Relaxed structures: Fm-3m LiF(100) on I4/mcm SrS2(001)

5 cells of LiF(100) on 1 of SrS2(001), with [031] along [010]; the film is strained by −2.7% and −2.7% in the plane and +2.1% along its normal. The learned potential PET-MAD placed the film on the substrate, for up to three pairs of terminations. DFT then relaxed up to 6 Å on each side of the interface, with the rest of the substrate held and the rest of the film rigid, and the same atoms of each slab alone.

The interface (45 F, 45 Li, 20 S and 10 Sr atoms), relaxed in r2SCAN+rVV10:
120
Lattice="6.1029 0 0 0 6.1029 0 0 0 51.2" pbc="T T F"
S 2.316 0.745 6.885
S 3.786 5.364 6.884
Sr 3.056 3.053 8.508
Sr 0.003 6.098 8.5
S 0.743 2.308 10.355
S 5.358 3.8 10.362
S 3.799 0.743 10.46
S 2.304 5.358 10.46
Sr 0 0 12.329
Sr 3.051 3.051 12.329
S 2.308 0.743 14.238
S 5.359 2.308 14.238
S 0.743 3.795 14.238
S 3.795 5.359 14.238
Sr 0 0 16.146
Sr 3.051 3.051 16.146
S 3.795 0.743 18.055
S 0.743 2.308 18.055
S 5.359 3.795 18.055
S 2.308 5.359 18.055
Sr 0 0 19.964
Sr 3.051 3.051 19.964
S 2.333 0.773 21.816
S 3.765 5.325 21.816
S 5.325 2.334 21.931
S 0.777 3.764 21.928
Sr 6.097 6.099 23.684
Sr 3.052 3.042 23.878
S 3.837 0.625 25.325
S 2.206 5.409 25.362
F 4.508 3.211 27.931
F 5.748 0.762 28.048
Li 3.895 1.357 28.013
F 2.056 1.994 27.981
Li 1.468 0.133 28.073
Li 0.231 2.587 28.143
Li 2.673 3.828 28.109
F 0.822 4.407 28.08
Li 5.11 5.044 28.142
F 3.297 5.636 28.185
F 1.448 0.157 30.104
Li 5.721 0.757 30.082
F 3.9 1.388 30.088
Li 2.07 1.972 30.079
F 0.23 2.59 30.093
Li 4.501 3.198 30.111
F 2.676 3.796 30.098
Li 0.849 4.425 30.093
F 5.12 5.021 30.113
Li 3.283 5.651 30.102
Li 1.45 0.151 32.123
F 5.723 0.761 32.125
Li 3.894 1.371 32.125
F 2.064 1.98 32.125
Li 0.234 2.588 32.126
F 4.505 3.201 32.127
Li 2.673 3.808 32.128
F 0.845 4.42 32.126
Li 5.117 5.032 32.128
F 3.284 5.642 32.123
F 1.453 0.149 34.152
Li 5.725 0.759 34.152
F 3.894 1.369 34.152
Li 2.063 1.98 34.152
F 0.232 2.59 34.152
Li 4.504 3.2 34.152
F 2.673 3.811 34.152
Li 0.843 4.421 34.152
F 5.115 5.031 34.152
Li 3.284 5.641 34.152
Li 1.453 0.149 36.178
F 5.725 0.759 36.178
Li 3.894 1.369 36.178
F 2.063 1.98 36.178
Li 0.232 2.59 36.178
F 4.504 3.2 36.178
Li 2.673 3.811 36.178
F 0.843 4.421 36.178
Li 5.115 5.031 36.178
F 3.284 5.641 36.178
F 1.453 0.149 38.203
Li 5.725 0.759 38.203
F 3.894 1.369 38.203
Li 2.063 1.98 38.203
F 0.232 2.59 38.203
Li 4.504 3.2 38.203
F 2.673 3.811 38.203
Li 0.843 4.421 38.203
F 5.115 5.031 38.203
Li 3.284 5.641 38.203
Li 1.453 0.149 40.228
F 5.725 0.759 40.228
Li 3.894 1.369 40.228
F 2.063 1.98 40.228
Li 0.232 2.59 40.228
F 4.504 3.2 40.228
Li 2.673 3.811 40.228
F 0.843 4.421 40.228
Li 5.115 5.031 40.228
F 3.284 5.641 40.228
F 1.455 0.149 42.261
Li 5.728 0.759 42.267
F 3.896 1.369 42.261
Li 2.066 1.98 42.267
F 0.235 2.59 42.261
Li 4.507 3.2 42.267
F 2.676 3.811 42.261
Li 0.846 4.421 42.267
F 5.117 5.031 42.261
Li 3.287 5.641 42.267
Li 1.455 0.146 44.241
Li 3.897 1.367 44.241
Li 0.235 2.587 44.241
Li 2.676 3.808 44.241
Li 5.117 5.029 44.241
F 5.728 0.759 44.322
F 2.066 1.98 44.322
F 4.507 3.201 44.322
F 0.846 4.421 44.322
F 3.287 5.642 44.322

The strained slab of Fm-3m LiF(100) alone (45 F and 45 Li atoms), relaxed in r2SCAN+rVV10:
90
Lattice="6.1029 0 0 0 6.1029 0 0 0 30.24" pbc="T T F"
F 5.723 0.757 6.994
F 2.061 1.977 6.993
F 4.502 3.197 6.994
F 0.84 4.418 6.994
F 3.282 5.639 6.992
Li 1.451 0.145 7.052
Li 3.892 1.365 7.052
Li 0.231 2.586 7.052
Li 2.671 3.807 7.052
Li 5.112 5.028 7.052
F 1.45 0.147 9.041
Li 5.722 0.756 9.029
F 3.891 1.367 9.042
Li 2.06 1.976 9.031
F 0.23 2.588 9.042
Li 4.502 3.198 9.028
F 2.671 3.808 9.041
Li 0.841 4.418 9.03
F 5.112 5.029 9.042
Li 3.281 5.639 9.035
Li 1.448 0.147 11.071
F 5.721 0.757 11.069
Li 3.89 1.368 11.068
F 2.06 1.978 11.069
Li 0.228 2.587 11.068
F 4.501 3.199 11.069
Li 2.669 3.808 11.069
F 0.839 4.419 11.069
Li 5.111 5.028 11.068
F 3.28 5.64 11.068
F 1.448 0.148 13.095
Li 5.72 0.758 13.095
F 3.889 1.368 13.095
Li 2.058 1.979 13.095
F 0.228 2.589 13.095
Li 4.5 3.199 13.095
F 2.669 3.809 13.095
Li 0.838 4.42 13.095
F 5.11 5.03 13.095
Li 3.279 5.64 13.095
Li 1.448 0.148 15.121
F 5.72 0.758 15.121
Li 3.889 1.368 15.121
F 2.058 1.979 15.121
Li 0.228 2.589 15.121
F 4.5 3.199 15.121
Li 2.669 3.809 15.121
F 0.838 4.42 15.121
Li 5.11 5.03 15.121
F 3.279 5.64 15.121
F 1.448 0.148 17.146
Li 5.72 0.758 17.146
F 3.889 1.368 17.146
Li 2.058 1.979 17.146
F 0.228 2.589 17.146
Li 4.5 3.199 17.146
F 2.669 3.809 17.146
Li 0.838 4.42 17.146
F 5.11 5.03 17.146
Li 3.279 5.64 17.146
Li 1.448 0.148 19.172
F 5.72 0.758 19.172
Li 3.889 1.368 19.172
F 2.058 1.979 19.172
Li 0.228 2.589 19.172
F 4.5 3.199 19.172
Li 2.669 3.809 19.172
F 0.838 4.42 19.172
Li 5.11 5.03 19.172
F 3.279 5.64 19.172
F 1.45 0.148 21.204
Li 5.723 0.758 21.21
F 3.892 1.368 21.204
Li 2.061 1.978 21.21
F 0.23 2.589 21.204
Li 4.503 3.199 21.21
F 2.671 3.809 21.204
Li 0.841 4.42 21.21
F 5.112 5.03 21.204
Li 3.282 5.64 21.21
Li 1.451 0.145 23.184
Li 3.892 1.366 23.184
Li 0.23 2.586 23.184
Li 2.671 3.807 23.184
Li 5.112 5.027 23.184
F 5.723 0.758 23.265
F 2.062 1.979 23.265
F 4.503 3.199 23.265
F 0.841 4.42 23.265
F 3.282 5.641 23.265
